Relaxed structures: NaLaRuH6

Shear strain was applied to NaLaRuH6 between [001] and [110]. The strain is the decrease of the right angle between them, in hundredths of a radian. Only the atoms relaxed in the strained cells.

NaLaRuH6 (F-43m), relaxed in LAK (VASP):
{"group": "F-43m", "cell": {"a": 7.352}, "sites": [["H", "24g", 0.0152, 0.25, 0.75], ["La", "4b", 0, 0, 0.5], ["Na", "4a", 0, 0, 0], ["Ru", "4d", 0.25, 0.25, 0.75]]}

NaLaRuH6 (F-43m), +2.25% shear strain between [001] and [110], relaxed in r2SCAN (our DFT code):
{"group": "Cm", "cell": {"a": 8.837, "b": 5.156, "c": 5.157, "beta": 124.4}, "sites": [["H", "2a", 0.0161, 0.5, 0.0181], ["H", "2a", 0.4839, 0.5, 0.4811], ["H", "4b", 0.2488, 0.2659, 0.4824], ["H", "4b", 0.2512, 0.2663, 0.0171], ["La", "2a", 0.5, 0, 0.5021], ["Na", "2a", 0.0002, 0, 0.9997], ["Ru", "2a", 0.25, 0.5, 0.2501]]}

NaLaRuH6 (F-43m), +2.25% shear strain between [001] and [110], relaxed in PBEsol (our DFT code):
{"group": "Cm", "cell": {"a": 8.752, "b": 5.107, "c": 5.108, "beta": 124.4}, "sites": [["H", "2a", 0.0138, 0.5, 0.016], ["H", "2a", 0.4863, 0.5, 0.4832], ["H", "4b", 0.2487, 0.2635, 0.4847], ["H", "4b", 0.2513, 0.264, 0.0149], ["La", "2a", 0.4999, 0, 0.5023], ["Na", "2a", 0.0001, 0, 0.9993], ["Ru", "2a", 0.25, 0.5, 0.2502]]}

NaLaRuH6 (F-43m), +2.25% shear strain between [001] and [110], relaxed in LAK (VASP):
{"group": "Cm", "cell": {"a": 8.909, "b": 5.198, "c": 5.199, "beta": 124.4}, "sites": [["H", "2a", 0.0152, 0.5, 0.017], ["H", "2a", 0.4848, 0.5, 0.4821], ["H", "4b", 0.2488, 0.2652, 0.4833], ["H", "4b", 0.2511, 0.2654, 0.0159], ["La", "2a", 0.4999, 0, 0.5022], ["Na", "2a", 0.0005, 0, 0.0005], ["Ru", "2a", 0.25, 0.5, 0.2498]]}

NaLaRuH6 (F-43m), +4.5% shear strain between [001] and [110], relaxed in r2SCAN (our DFT code):
{"group": "Cm", "cell": {"a": 8.742, "b": 5.156, "c": 5.158, "beta": 123.54}, "sites": [["H", "2a", 0.0161, 0.5, 0.02], ["H", "2a", 0.484, 0.5, 0.4783], ["H", "4b", 0.2475, 0.2656, 0.4808], ["H", "4b", 0.2523, 0.2665, 0.018], ["La", "2a", 0.4998, 0, 0.5042], ["Na", "2a", 0.0006, 0, 0.9997], ["Ru", "2a", 0.25, 0.5, 0.2501]]}

NaLaRuH6 (F-43m), +4.5% shear strain between [001] and [110], relaxed in PBEsol (our DFT code):
{"group": "Cm", "cell": {"a": 8.659, "b": 5.107, "c": 5.109, "beta": 123.54}, "sites": [["H", "2a", 0.0137, 0.5, 0.0181], ["H", "2a", 0.4863, 0.5, 0.4802], ["H", "4b", 0.2472, 0.2632, 0.483], ["H", "4b", 0.2526, 0.2642, 0.0159], ["La", "2a", 0.4998, 0, 0.5045], ["Na", "2a", 0.0005, 0, 0.9988], ["Ru", "2a", 0.25, 0.5, 0.2504]]}

NaLaRuH6 (F-43m), +4.5% shear strain between [001] and [110], relaxed in LAK (VASP):
{"group": "Cm", "cell": {"a": 8.813, "b": 5.198, "c": 5.2, "beta": 123.54}, "sites": [["H", "2a", 0.0151, 0.5, 0.0188], ["H", "2a", 0.4849, 0.5, 0.4797], ["H", "4b", 0.2476, 0.2649, 0.4818], ["H", "4b", 0.2522, 0.2654, 0.0167], ["La", "2a", 0.4998, 0, 0.5045], ["Na", "2a", 0.0008, 0, 0.0003], ["Ru", "2a", 0.25, 0.5, 0.2497]]}

NaLaRuH6 (F-43m), +6.75% shear strain between [001] and [110], relaxed in r2SCAN (our DFT code):
{"group": "Cm", "cell": {"a": 8.648, "b": 5.156, "c": 5.159, "beta": 122.67}, "sites": [["H", "2a", 0.0161, 0.5, 0.0218], ["H", "2a", 0.484, 0.5, 0.4758], ["H", "4b", 0.246, 0.2653, 0.4791], ["H", "4b", 0.2535, 0.2668, 0.0189], ["La", "2a", 0.4996, 0, 0.5063], ["Na", "2a", 0.0014, 0, 0], ["Ru", "2a", 0.2499, 0.5, 0.2501]]}

NaLaRuH6 (F-43m), +6.75% shear strain between [001] and [110], relaxed in PBEsol (our DFT code):
{"group": "Cm", "cell": {"a": 8.565, "b": 5.107, "c": 5.11, "beta": 122.67}, "sites": [["H", "2a", 0.0137, 0.5, 0.0203], ["H", "2a", 0.4865, 0.5, 0.4774], ["H", "4b", 0.2457, 0.2629, 0.4813], ["H", "4b", 0.2538, 0.2645, 0.017], ["La", "2a", 0.4995, 0, 0.5067], ["Na", "2a", 0.0012, 0, 0.9986], ["Ru", "2a", 0.2499, 0.5, 0.2505]]}

NaLaRuH6 (F-43m), +6.75% shear strain between [001] and [110], relaxed in LAK (VASP):
{"group": "Cm", "cell": {"a": 8.718, "b": 5.198, "c": 5.201, "beta": 122.67}, "sites": [["H", "2a", 0.015, 0.5, 0.0207], ["H", "2a", 0.4847, 0.5, 0.4769], ["H", "4b", 0.2459, 0.2647, 0.4797], ["H", "4b", 0.2531, 0.2657, 0.0174], ["La", "2a", 0.4996, 0, 0.5067], ["Na", "2a", 0.0032, 0, 0.002], ["Ru", "2a", 0.2497, 0.5, 0.2495]]}
